Relaxed structures from a DFT study of interstitial H in amorphous In-Ga oxide (In:Ga = 1:1)

They can include metastable forms and reference structures, such as a clean host or a free molecule. Learned potentials proposed many of the starting structures, and made any amorphous part.

A periodic cell (Ga36HIn36O108, charge +1), relaxed in r2SCAN:
181
Lattice="13.2311 0 0 0 13.2311 0 0 0 13.2311" pbc="T T T"
In 3.074 0.758 0.111
Ga 0.85 3.468 0.082
O 8.03 9.629 0.08
O 6.787 3.808 0.178
O 6.864 6.665 0.186
O 3.118 11.751 0.238
In 11.258 1.071 0.327
O 9.147 5.088 0.316
In 4.863 10.647 0.564
O 12.649 5.437 0.845
O 4.327 8.56 0.806
In 10.987 4.312 0.851
O 12.793 2.529 1.034
O 1.938 4.604 0.99
O 9.304 11.778 1.167
O 4.707 5.594 1.278
O 1.837 7.595 1.267
Ga 0.353 9.047 1.256
Ga 7.665 5.118 1.387
O 11.881 10.067 1.54
O 6.349 11.66 1.524
In 6.019 2.449 1.642
O 12.255 13.021 1.56
O 1.997 0.75 1.889
O 9.794 1.295 1.947
In 5.652 7.385 1.954
Ga 3.435 4.563 2.067
In 7.897 10.356 2.104
O 4.088 2.882 2.32
Ga 3.048 8.792 2.308
In 0.771 5.984 2.363
O 1.566 9.915 2.395
O 4.261 0.086 2.518
In 2.488 11.892 2.547
Ga 11.113 8.655 2.703
O 4.067 10.402 2.689
Ga 12.11 11.522 2.722
Ga 9.366 12.86 2.664
In 0.137 1.158 2.774
O 7.247 3.841 2.761
O 7.256 6.345 2.769
O 12.927 7.906 2.753
O 10.425 4.054 2.851
O 9.396 9.267 2.948
Ga 5.968 12.736 2.98
O 6.74 1.207 3.175
O 6.658 8.949 3.227
Ga 3.277 1.517 3.315
O 10.353 6.93 3.254
Ga 10.323 2.332 3.403
O 2.49 5.294 3.466
O 0.463 12.177 3.522
O 4.083 7.79 3.564
O 7.934 12.07 3.608
O 10.69 12.209 3.826
O 1.619 2.215 3.994
O 12.861 5.321 4.005
Ga 11.031 5.419 4.001
In 8.475 7.673 3.99
O 11.87 9.848 4.094
O 11.896 1.735 4.191
Ga 6.709 4.982 4.151
In 5.134 9.801 4.419
Ga 0.095 8.633 4.467
O 4.909 5.034 4.629
Ga 3.462 6.338 4.641
O 9.264 1.543 4.702
O 5.497 11.976 4.68
O 2.703 12.428 4.691
Ga 7.434 1.826 4.817
O 1.531 7.271 4.887
O 4.229 1.568 5.01
O 7.756 6.088 5.238
Ga 1.12 11.684 5.273
In 10.947 0.288 5.518
O 6.915 3.478 5.527
O 1.062 9.841 5.456
Ga 0.204 6.061 5.62
Ga 4.181 13.009 5.594
Ga 1.452 2.855 5.666
O 10.569 4.81 5.668
O 12.248 7.613 5.713
O 9.196 8.691 5.743
In 10.613 10.221 5.653
In 7.441 11.99 5.686
In 4.747 3.398 5.999
O 3.911 9.653 6.079
O 12.7 12.286 6.112
O 6.935 0.7 6.2
O 6.729 10.098 6.233
O 0.2 4.097 6.332
In 8.62 4.759 6.519
O 3.549 6.698 6.466
O 9.507 11.937 6.464
In 2.266 8.439 6.611
O 2.778 3.646 6.694
O 1.469 1.45 6.949
In 11.497 3.389 6.956
Ga 7.981 8.907 7.055
O 11.767 1.317 7.219
O 9.458 3.012 7.305
O 1.637 11.735 7.257
Ga 0.13 0.303 7.411
O 0.564 6.57 7.425
O 11.745 9.864 7.392
O 4.447 12.842 7.402
Ga 12.477 8.024 7.556
In 5.152 9.381 7.666
O 6.627 7.936 7.788
Ga 0.042 10.858 7.763
O 4.687 2.548 8.044
In 6.066 0.841 8.165
Ga 2.811 2.158 8.177
O 0.852 9.104 8.152
In 0.883 4.727 8.347
O 8.711 5.848 8.262
Ga 3.874 6.33 8.252
Ga 9.042 11.67 8.324
O 8.775 9.807 8.441
O 5.473 5.409 8.53
O 7.336 12.307 8.535
O 3.576 8.168 8.69
O 12.051 4.353 8.819
In 3.055 12.026 8.802
O 7.106 2.594 8.917
O 11.346 7.63 8.946
O 13.006 12.427 8.886
Ga 8.934 2.579 8.972
O 2.627 5.43 9.211
O 4.863 10.579 9.343
O 2.581 0.716 9.418
Ga 5.808 3.822 9.422
In 7.124 6.656 9.37
O 1.679 3.014 9.453
O 10.417 11.52 9.474
O 9.521 0.934 9.587
In 10.287 5.947 9.601
In 10.407 9.351 9.76
In 11.444 0.017 10.009
In 1.739 8.779 10.051
O 9.663 3.773 10.169
O 5.523 0.406 10.262
H 12.923 10.573 10.278
O 2.014 10.929 10.272
In 6.386 11.764 10.389
O 8.969 7.589 10.487
O 12.643 9.668 10.492
O 12.71 1.593 10.624
Ga 1.359 1.367 10.717
In 11.812 3.517 10.824
O 7.003 4.943 10.769
O 6.111 7.91 10.792
Ga 4.853 9.248 10.778
O 4.858 3.256 10.928
In 2.666 4.203 10.963
Ga 8.848 0.489 11.283
O 1.288 7.188 11.3
O 11.202 5.518 11.402
Ga 5.777 1.708 11.541
O 3.252 8.978 11.543
O 8.112 12.058 11.515
O 7.675 1.82 11.747
O 0.461 4.35 11.688
O 3.757 5.721 11.807
O 10.408 10.039 11.874
O 5.63 10.529 11.876
In 8.535 3.791 11.965
O 1.561 13.225 11.978
O 10.503 13.206 11.976
In 7.8 7.999 12.139
Ga 1.852 11.412 12.073
O 2.159 2.462 12.232
In 12.868 6.386 12.193
In 5.603 5.228 12.418
Ga 12.139 9.776 12.396
O 10.587 2.869 12.588
In 2.908 7.319 12.736
Ga 9.126 11.057 12.721
O 0.584 10.395 12.925
O 5.086 1.351 13.203
O 12.43 8.154 13.193

A periodic cell (Ga36HIn36O108, charge +1), relaxed in HSE06:
181
Lattice="13.2311 0 0 0 13.2311 0 0 0 13.2311" pbc="T T T"
In 3.068 0.755 0.101
Ga 0.863 3.462 0.073
O 8.038 9.613 0.054
O 6.762 3.806 0.177
O 6.844 6.659 0.195
O 3.118 11.756 0.223
In 11.273 1.097 0.322
O 9.119 5.077 0.32
In 4.842 10.647 0.568
In 10.973 4.352 0.844
O 4.321 8.56 0.809
O 12.627 5.474 0.854
O 12.815 2.523 1.02
O 1.908 4.588 1.03
O 9.288 11.756 1.143
O 4.714 5.579 1.303
O 1.827 7.592 1.261
Ga 0.327 9.065 1.265
Ga 7.631 5.123 1.386
O 6.334 11.632 1.531
O 12.273 13.041 1.537
In 6.002 2.456 1.648
O 11.886 10.069 1.592
O 2.011 0.744 1.883
O 9.792 1.288 1.921
In 5.628 7.378 1.969
Ga 3.422 4.564 2.076
In 7.889 10.339 2.08
O 4.085 2.887 2.337
Ga 3.034 8.79 2.297
O 1.578 9.934 2.341
In 0.76 5.992 2.371
O 4.259 0.075 2.529
In 2.49 11.893 2.552
Ga 9.366 12.849 2.623
In 0.153 1.168 2.748
Ga 11.104 8.665 2.74
O 4.054 10.398 2.687
Ga 12.118 11.554 2.701
O 7.227 3.846 2.751
O 10.45 4.045 2.84
O 7.234 6.345 2.775
O 12.929 7.922 2.774
O 9.358 9.204 2.882
Ga 5.968 12.733 2.969
O 6.736 1.205 3.164
O 6.64 8.949 3.223
Ga 3.282 1.51 3.316
O 10.363 6.926 3.295
Ga 10.326 2.319 3.375
O 2.487 5.315 3.468
O 0.468 12.173 3.517
O 4.062 7.788 3.56
O 7.941 12.067 3.58
O 10.697 12.229 3.778
O 1.624 2.189 4.003
O 12.865 5.339 4.021
Ga 11.037 5.402 4.008
In 8.471 7.651 3.979
O 11.899 1.713 4.142
Ga 6.703 4.963 4.158
O 11.816 9.82 4.154
In 5.128 9.806 4.399
Ga 0.058 8.617 4.505
Ga 3.466 6.332 4.646
O 9.273 1.546 4.685
O 4.909 5.026 4.652
O 5.507 11.966 4.668
O 2.709 12.402 4.697
Ga 7.443 1.81 4.813
O 1.508 7.269 4.925
O 4.232 1.547 5.008
O 7.771 6.059 5.226
Ga 1.119 11.674 5.269
O 1.064 9.834 5.436
In 10.961 0.269 5.465
O 6.907 3.456 5.515
Ga 0.197 6.053 5.648
In 7.462 11.979 5.644
Ga 4.189 12.991 5.59
Ga 1.448 2.832 5.672
O 10.579 4.792 5.672
O 9.159 8.685 5.732
In 10.616 10.158 5.741
O 12.241 7.61 5.767
In 4.749 3.368 5.984
O 3.942 9.625 6.066
O 12.714 12.277 6.112
O 6.955 0.672 6.193
O 0.205 4.076 6.338
O 6.735 10.127 6.258
O 9.512 11.911 6.443
In 8.642 4.778 6.529
O 3.53 6.69 6.466
In 2.28 8.454 6.587
O 2.789 3.604 6.687
O 1.456 1.437 6.96
In 11.494 3.386 6.97
Ga 7.968 8.923 7.059
O 11.75 1.316 7.15
O 9.458 3.046 7.333
O 1.656 11.688 7.263
Ga 0.097 0.313 7.397
O 4.45 12.836 7.401
O 0.527 6.523 7.46
O 11.763 9.857 7.452
Ga 12.499 7.996 7.605
In 5.152 9.395 7.67
O 6.626 7.962 7.812
Ga 0.064 10.855 7.779
O 4.699 2.533 8.026
O 0.872 9.077 8.143
In 6.076 0.837 8.159
Ga 2.824 2.147 8.168
Ga 3.857 6.326 8.247
O 8.697 5.848 8.278
Ga 9.036 11.687 8.306
In 0.877 4.696 8.36
O 8.818 9.818 8.414
O 5.457 5.42 8.557
O 7.35 12.332 8.573
O 3.57 8.169 8.663
O 12.071 4.295 8.828
In 3.049 12.036 8.798
O 7.104 2.595 8.926
O 13.002 12.445 8.874
Ga 8.931 2.612 8.995
O 11.326 7.642 8.972
O 2.613 5.432 9.217
O 2.586 0.714 9.41
Ga 5.812 3.826 9.426
In 7.107 6.66 9.377
O 4.891 10.575 9.35
O 1.71 3.011 9.454
O 10.412 11.565 9.453
O 9.544 0.981 9.611
In 10.239 5.99 9.649
In 10.45 9.408 9.719
In 11.45 0.038 10.016
In 1.798 8.767 10.021
O 9.649 3.808 10.2
O 5.534 0.42 10.265
H 12.984 10.588 10.27
O 2.034 10.919 10.269
In 6.388 11.79 10.408
O 8.93 7.564 10.5
O 12.656 9.697 10.452
O 12.718 1.611 10.611
Ga 1.365 1.379 10.705
In 11.812 3.537 10.831
O 6.979 4.948 10.784
O 6.115 7.917 10.804
Ga 4.886 9.271 10.795
O 4.854 3.256 10.918
In 2.674 4.202 10.958
Ga 8.858 0.501 11.288
O 1.279 7.233 11.307
O 11.233 5.542 11.388
Ga 5.774 1.718 11.548
O 3.281 8.959 11.523
O 8.128 12.067 11.511
O 0.469 4.363 11.698
O 7.675 1.823 11.757
O 10.428 10.052 11.836
O 3.726 5.698 11.87
O 5.625 10.564 11.888
O 1.584 0.005 11.958
O 10.521 0.014 11.974
In 8.512 3.792 11.976
In 7.79 7.974 12.149
Ga 1.845 11.422 12.065
O 2.162 2.468 12.227
In 12.883 6.399 12.203
Ga 12.162 9.768 12.338
In 5.588 5.231 12.427
O 10.608 2.902 12.598
In 2.892 7.337 12.73
Ga 9.126 11.034 12.7
O 0.558 10.431 12.909
O 5.068 1.364 13.204
O 12.437 8.178 13.183

A periodic cell (Ga36HIn36O108, charge +1), relaxed in r2SCAN:
181
Lattice="13.2311 0 0 0 13.2311 0 0 0 13.2311" pbc="T T T"
In 3.05 0.777 0.13
Ga 0.863 3.442 0.072
O 6.771 3.833 0.195
O 6.875 6.69 0.199
O 3.097 11.799 0.195
In 11.25 1.067 0.314
O 9.134 5.089 0.326
In 4.771 10.654 0.673
O 4.291 8.588 0.835
In 10.982 4.307 0.855
O 12.577 5.521 0.906
O 12.774 2.564 1.033
O 1.906 4.626 0.973
O 9.271 11.78 1.102
O 4.622 5.673 1.215
Ga 0.266 9.107 1.202
O 1.812 7.591 1.278
Ga 7.663 5.129 1.411
O 6.305 11.675 1.504
O 12.283 13.042 1.537
In 6.012 2.455 1.626
O 11.87 10.098 1.603
O 1.981 0.776 1.908
O 9.768 1.304 1.917
Ga 3.412 4.582 2.038
In 5.634 7.41 1.956
In 7.875 10.361 2.005
O 4.076 2.902 2.296
Ga 2.977 8.794 2.322
O 1.538 9.967 2.272
In 0.756 6.004 2.382
O 4.216 0.066 2.581
Ga 9.35 12.855 2.61
O 12.911 7.932 2.741
Ga 11.09 8.686 2.732
O 9.322 9.133 2.699
O 3.994 10.418 2.736
Ga 12.106 11.558 2.731
In 2.42 11.916 2.652
In 0.116 1.183 2.784
O 7.211 3.853 2.777
O 10.386 4.07 2.849
O 7.215 6.352 2.785
Ga 5.954 12.738 2.986
O 6.709 1.214 3.161
O 6.628 8.983 3.179
Ga 3.265 1.553 3.316
O 10.378 6.942 3.333
Ga 10.286 2.341 3.377
O 2.494 5.293 3.455
O 4.049 7.809 3.579
O 7.913 12.067 3.553
O 0.436 12.193 3.572
O 10.674 12.26 3.769
O 1.606 2.208 4.015
O 12.856 5.315 4.02
Ga 11.024 5.402 4.02
In 8.488 7.685 3.974
O 11.867 1.777 4.169
Ga 6.686 4.999 4.176
O 11.817 9.838 4.156
In 5.124 9.806 4.407
Ga 0.053 8.612 4.465
O 9.234 1.564 4.682
O 4.888 5.054 4.684
Ga 3.429 6.348 4.658
O 5.493 11.97 4.684
Ga 7.409 1.837 4.803
O 2.635 12.369 4.816
O 1.535 7.223 4.89
O 4.211 1.571 5.011
O 7.773 6.098 5.236
O 1.137 9.797 5.33
Ga 1.023 11.63 5.394
In 10.924 0.32 5.484
O 6.894 3.483 5.532
Ga 0.203 6.026 5.634
In 7.477 11.98 5.645
Ga 4.163 13.003 5.577
Ga 1.418 2.769 5.712
O 10.574 4.785 5.684
O 9.305 8.776 5.664
O 12.291 7.627 5.773
In 10.804 10.276 5.859
In 4.725 3.393 6.026
O 3.937 9.671 6.107
O 12.586 12.283 6.069
O 6.928 0.685 6.169
O 6.792 10.063 6.155
O 0.182 4.038 6.341
O 9.534 11.959 6.444
In 8.621 4.738 6.508
O 3.558 6.755 6.505
In 2.27 8.476 6.553
O 2.742 3.587 6.731
O 1.44 1.357 6.983
In 11.486 3.36 6.979
Ga 8.092 8.901 6.982
O 11.747 1.292 7.223
O 9.443 2.979 7.301
Ga 0.067 0.19 7.42
O 0.58 6.488 7.426
O 1.459 11.616 7.408
O 4.437 12.836 7.388
Ga 12.589 7.974 7.619
In 5.285 9.332 7.579
O 11.88 9.838 7.598
O 6.774 7.904 7.729
O 4.681 2.512 8.039
In 6.071 0.833 8.138
Ga 2.804 2.104 8.191
O 1.038 8.967 8.235
In 0.9 4.666 8.343
O 8.754 5.79 8.26
Ga 3.945 6.271 8.256
Ga 9.066 11.71 8.295
O 8.858 9.825 8.369
O 7.335 12.277 8.436
O 5.547 5.35 8.477
Ga 0.072 10.741 8.502
In 3.055 12.024 8.744
O 12.054 4.328 8.841
O 3.994 8.061 8.839
O 7.108 2.559 8.93
Ga 8.934 2.575 8.976
O 11.411 7.567 8.965
O 13.037 12.556 9.046
O 2.666 5.381 9.182
O 4.936 10.499 9.287
Ga 5.835 3.801 9.438
In 7.188 6.64 9.35
O 10.447 11.562 9.421
O 2.612 0.694 9.463
O 1.668 2.979 9.474
O 9.484 0.924 9.611
In 10.319 5.915 9.607
In 10.515 9.371 9.636
In 11.408 0.044 10.083
O 5.561 0.348 10.239
O 9.658 3.754 10.187
O 12.755 9.792 10.246
In 1.553 8.828 10.285
O 2.144 10.956 10.306
In 6.409 11.684 10.271
Ga 4.72 8.884 10.422
O 9.004 7.529 10.462
Ga 1.328 1.374 10.703
O 12.671 1.611 10.735
O 7.007 4.926 10.768
O 6.226 7.939 10.786
O 4.854 3.219 10.912
In 11.805 3.523 10.852
In 2.681 4.201 10.963
Ga 8.773 0.472 11.284
O 11.182 5.497 11.446
O 1.294 7.113 11.382
O 8.079 12.005 11.434
Ga 5.745 1.659 11.526
O 3.287 8.882 11.514
H 4.381 10.969 11.536
O 0.452 4.349 11.709
O 3.805 5.745 11.731
O 7.634 1.806 11.786
O 10.451 10.033 11.759
O 5.271 10.712 11.825
O 1.471 0.062 12.021
In 8.528 3.773 11.982
O 10.411 13.155 12.016
In 7.903 7.958 12.142
Ga 12.236 9.788 12.081
Ga 1.795 11.512 12.062
O 2.182 2.479 12.239
In 12.836 6.379 12.246
In 5.627 5.256 12.408
O 10.553 2.856 12.606
Ga 9.193 11.068 12.636
In 2.939 7.258 12.797
O 0.584 10.39 12.819
O 12.415 8.244 13.078
O 5.068 1.339 13.206
O 7.953 9.71 13.156

A periodic cell (Ga36HIn36O108, charge +1), relaxed in HSE06:
181
Lattice="13.2311 0 0 0 13.2311 0 0 0 13.2311" pbc="T T T"
In 3.043 0.773 0.119
Ga 0.868 3.446 0.067
O 6.751 3.816 0.196
O 6.842 6.667 0.222
O 3.113 11.802 0.166
In 11.262 1.098 0.31
O 9.1 5.079 0.329
In 4.75 10.641 0.676
In 10.961 4.353 0.846
O 4.286 8.572 0.838
O 12.564 5.543 0.904
O 12.794 2.552 1.02
O 1.877 4.595 1.036
O 9.262 11.75 1.08
Ga 0.244 9.119 1.209
O 4.66 5.616 1.281
O 1.81 7.572 1.274
Ga 7.625 5.128 1.411
O 6.294 11.627 1.515
O 12.29 13.059 1.518
In 5.991 2.46 1.637
O 11.864 10.097 1.638
O 1.996 0.758 1.901
O 9.764 1.29 1.893
In 5.605 7.384 1.983
In 7.876 10.335 1.996
Ga 3.398 4.571 2.071
O 1.552 9.97 2.221
O 4.07 2.891 2.324
Ga 2.965 8.778 2.312
In 0.748 6.002 2.387
O 4.216 0.041 2.592
Ga 9.354 12.838 2.571
O 9.308 9.128 2.738
O 3.978 10.403 2.731
Ga 12.117 11.587 2.705
In 2.423 11.906 2.657
In 0.134 1.192 2.753
O 7.189 3.855 2.772
O 10.408 4.059 2.836
O 7.206 6.351 2.799
O 12.913 7.945 2.754
Ga 11.082 8.696 2.768
Ga 5.958 12.727 2.971
O 6.705 1.206 3.15
O 6.611 8.972 3.174
Ga 3.269 1.528 3.322
Ga 10.288 2.325 3.349
O 10.375 6.94 3.346
O 2.484 5.306 3.476
O 7.921 12.063 3.527
O 4.028 7.802 3.58
O 0.448 12.182 3.554
O 10.68 12.265 3.731
O 1.611 2.181 4.021
O 12.851 5.338 4.031
Ga 11.022 5.391 4.016
In 8.482 7.659 3.98
O 11.869 1.75 4.115
Ga 6.677 4.981 4.184
O 11.794 9.821 4.197
In 5.12 9.803 4.383
Ga 0.039 8.608 4.487
O 9.244 1.564 4.666
O 4.886 5.048 4.711
Ga 3.428 6.343 4.677
O 5.505 11.95 4.67
Ga 7.417 1.817 4.798
O 2.646 12.358 4.815
O 1.518 7.226 4.925
O 4.218 1.544 5.013
O 7.771 6.072 5.235
O 1.151 9.804 5.297
In 10.944 0.304 5.434
Ga 1.03 11.635 5.386
O 6.887 3.458 5.52
In 7.494 11.966 5.605
Ga 4.179 12.98 5.575
Ga 1.419 2.767 5.708
O 10.574 4.78 5.679
Ga 0.19 6.03 5.653
O 9.274 8.727 5.689
O 12.287 7.64 5.804
In 10.762 10.202 5.883
In 4.729 3.362 6.011
O 3.971 9.645 6.09
O 12.63 12.324 6.057
O 6.943 0.654 6.161
O 6.811 10.082 6.188
O 0.186 4.027 6.344
O 9.541 11.929 6.413
In 8.633 4.755 6.517
O 3.535 6.762 6.517
In 2.279 8.504 6.527
O 2.756 3.569 6.716
O 1.437 1.365 6.987
In 11.479 3.377 6.989
Ga 8.083 8.906 7.016
O 11.72 1.314 7.16
O 9.441 3.018 7.328
Ga 0.033 0.247 7.4
O 1.494 11.562 7.408
O 4.451 12.811 7.388
O 0.517 6.448 7.453
Ga 12.592 7.96 7.646
In 5.288 9.35 7.582
O 11.892 9.855 7.6
O 6.769 7.932 7.781
O 4.689 2.49 8.012
In 6.081 0.826 8.136
Ga 2.813 2.117 8.178
O 1.041 8.938 8.208
O 8.739 5.789 8.271
Ga 3.927 6.284 8.264
Ga 9.068 11.73 8.267
In 0.889 4.652 8.355
O 8.907 9.842 8.361
O 5.52 5.357 8.513
Ga 0.098 10.767 8.47
O 7.359 12.309 8.479
In 3.038 12.062 8.735
O 12.062 4.295 8.847
O 3.982 8.078 8.837
O 7.102 2.56 8.934
Ga 8.928 2.609 8.998
O 11.373 7.606 8.978
O 13.037 12.587 9.007
O 2.646 5.398 9.195
O 5.005 10.478 9.307
In 7.165 6.62 9.369
O 10.462 11.627 9.38
O 2.613 0.715 9.451
O 1.689 2.992 9.469
Ga 5.836 3.801 9.454
O 9.509 0.974 9.634
In 10.274 5.962 9.645
In 10.599 9.471 9.583
In 11.426 0.083 10.078
O 5.568 0.35 10.245
O 9.641 3.788 10.217
In 1.593 8.842 10.235
O 12.799 9.825 10.214
O 2.178 10.965 10.292
In 6.424 11.703 10.295
Ga 4.738 8.887 10.413
O 8.916 7.435 10.503
Ga 1.337 1.395 10.698
O 12.685 1.645 10.711
O 6.967 4.901 10.791
O 6.181 7.881 10.822
O 4.833 3.203 10.9
In 11.802 3.552 10.857
In 2.682 4.2 10.958
Ga 8.795 0.476 11.288
O 11.214 5.528 11.428
O 1.277 7.173 11.373
O 8.11 12.004 11.435
Ga 5.742 1.66 11.533
O 3.295 8.897 11.495
H 4.409 10.96 11.545
O 0.462 4.37 11.718
O 10.489 10.061 11.706
O 7.635 1.797 11.789
O 3.756 5.709 11.83
O 5.295 10.716 11.843
O 1.499 0.069 11.994
In 8.503 3.767 11.993
Ga 12.268 9.796 12.047
Ga 1.804 11.518 12.046
O 10.447 13.204 12.004
O 2.177 2.486 12.235
In 7.853 7.918 12.158
In 12.851 6.397 12.251
In 5.602 5.244 12.433
O 10.572 2.894 12.616
Ga 9.198 11.025 12.62
In 2.909 7.302 12.772
O 0.568 10.439 12.814
O 12.433 8.269 13.064
O 5.05 1.348 13.208
O 7.998 9.661 13.157

A periodic cell (Ga36HIn36O108, charge +1), relaxed in r2SCAN:
181
Lattice="13.2311 0 0 0 13.2311 0 0 0 13.2311" pbc="T T T"
In 3.049 0.764 0.108
Ga 0.867 3.479 0.053
O 3.146 11.783 0.115
O 6.708 3.898 0.182
O 6.884 6.726 0.21
In 11.264 1.078 0.317
O 9.12 5.071 0.342
In 4.872 10.693 0.533
O 4.258 8.639 0.81
In 10.979 4.31 0.868
O 1.946 4.737 0.862
O 12.59 5.514 0.906
O 12.806 2.587 1.04
O 4.486 5.824 1.135
O 9.31 11.806 1.12
Ga 0.261 9.138 1.208
O 1.784 7.632 1.322
Ga 7.632 5.164 1.4
O 6.338 11.719 1.471
O 12.289 13.056 1.544
In 6.007 2.474 1.613
O 11.868 10.114 1.631
O 1.988 0.774 1.892
O 9.787 1.331 1.926
In 5.621 7.483 1.937
Ga 3.401 4.623 2.02
In 7.896 10.392 2.009
O 4.067 2.953 2.277
Ga 2.996 8.868 2.295
O 1.542 10.015 2.255
In 0.727 6.05 2.405
O 4.229 0.103 2.562
Ga 9.359 12.886 2.618
O 4.032 10.469 2.695
Ga 12.108 11.58 2.749
In 2.445 11.936 2.656
In 0.124 1.188 2.789
O 7.176 3.886 2.761
O 7.157 6.378 2.788
O 12.893 7.959 2.762
Ga 11.075 8.717 2.758
O 9.322 9.202 2.805
O 10.387 4.076 2.861
Ga 5.959 12.757 2.967
O 6.707 1.239 3.161
O 6.624 9.019 3.172
Ga 3.276 1.58 3.297
O 10.349 6.954 3.318
Ga 10.3 2.35 3.402
O 2.48 5.324 3.43
O 7.912 12.095 3.547
O 4.032 7.853 3.583
O 0.44 12.215 3.583
O 10.675 12.283 3.78
O 1.616 2.22 3.999
O 12.835 5.325 4.024
Ga 11.001 5.422 4.024
In 8.459 7.698 3.982
O 11.878 1.778 4.195
Ga 6.655 5.012 4.175
O 11.8 9.857 4.195
In 5.107 9.836 4.4
Ga 0.026 8.627 4.484
O 9.233 1.568 4.692
O 4.856 5.075 4.694
Ga 3.41 6.382 4.667
O 5.493 11.995 4.672
Ga 7.402 1.829 4.819
O 2.644 12.373 4.819
O 1.532 7.202 4.918
O 4.214 1.59 4.996
O 7.76 6.094 5.23
O 1.153 9.807 5.286
Ga 1.029 11.64 5.399
In 10.925 0.309 5.504
O 6.875 3.486 5.525
Ga 0.185 6.01 5.644
In 7.475 11.972 5.63
Ga 4.166 13.025 5.577
Ga 1.413 2.739 5.709
O 10.569 4.787 5.686
O 9.275 8.738 5.703
O 12.281 7.624 5.773
In 10.759 10.245 5.895
In 4.712 3.403 6.035
O 3.929 9.712 6.113
O 12.603 12.281 6.09
O 6.938 0.672 6.19
O 6.765 10.07 6.169
O 0.17 3.998 6.326
In 8.614 4.731 6.495
O 3.578 6.815 6.545
In 2.267 8.51 6.524
O 9.509 11.948 6.466
O 2.729 3.556 6.737
O 1.44 1.319 6.972
In 11.476 3.345 6.979
Ga 8.046 8.902 7.001
O 11.735 1.274 7.254
O 9.431 2.976 7.3
Ga 0.059 0.177 7.445
O 0.516 6.43 7.438
O 1.479 11.551 7.431
O 4.4 12.883 7.39
Ga 12.57 7.943 7.622
In 5.233 9.333 7.61
O 11.876 9.817 7.608
O 6.722 7.916 7.76
O 4.684 2.498 8.042
In 6.073 0.787 8.171
Ga 2.816 2.032 8.179
O 8.749 5.794 8.241
O 1.028 8.909 8.203
In 0.898 4.613 8.329
Ga 3.922 6.327 8.319
Ga 9.015 11.702 8.328
O 8.845 9.815 8.373
O 5.508 5.348 8.481
Ga 0.079 10.709 8.511
O 7.297 12.258 8.547
O 12.052 4.295 8.838
In 3.085 11.95 8.768
O 7.102 2.533 8.928
Ga 8.927 2.572 8.979
O 11.399 7.552 8.977
O 3.942 8.107 8.987
O 13.047 12.527 9.065
O 2.63 5.383 9.178
In 7.176 6.607 9.334
O 4.887 10.562 9.257
Ga 5.801 3.764 9.387
O 10.44 11.558 9.403
O 2.593 0.629 9.458
O 1.688 2.933 9.458
O 9.479 0.93 9.628
In 10.295 5.913 9.614
In 10.505 9.364 9.634
In 11.399 0.034 10.075
O 9.655 3.754 10.187
In 1.584 8.701 10.219
O 12.791 9.733 10.223
O 5.535 0.353 10.288
O 2.172 10.813 10.331
O 8.988 7.553 10.448
In 6.334 11.679 10.422
Ga 4.848 9.016 10.541
Ga 1.314 1.353 10.684
O 12.664 1.602 10.716
O 7.037 4.884 10.729
In 11.798 3.518 10.848
O 6.166 7.755 10.825
O 4.84 3.203 10.878
In 2.72 4.144 10.923
Ga 8.771 0.478 11.302
O 1.322 7.083 11.438
Ga 5.747 1.683 11.541
O 11.161 5.498 11.451
O 8.086 12.023 11.49
O 3.828 5.718 11.642
O 3.314 8.687 11.602
O 0.438 4.346 11.682
O 10.503 10.072 11.736
O 7.635 1.819 11.816
O 5.491 10.341 11.784
O 1.454 0.052 12.006
In 8.525 3.776 11.987
Ga 12.28 9.775 12.046
Ga 1.799 11.515 12.023
O 10.423 13.16 12.023
In 7.867 8.019 12.113
O 2.174 2.473 12.238
In 12.814 6.384 12.237
H 3.286 9.422 12.223
In 5.682 5.36 12.307
O 10.565 2.862 12.612
Ga 9.257 11.098 12.648
O 0.602 10.398 12.821
In 2.904 6.938 12.976
O 12.423 8.252 13.082
O 5.064 1.353 13.215
O 8.098 9.689 13.211
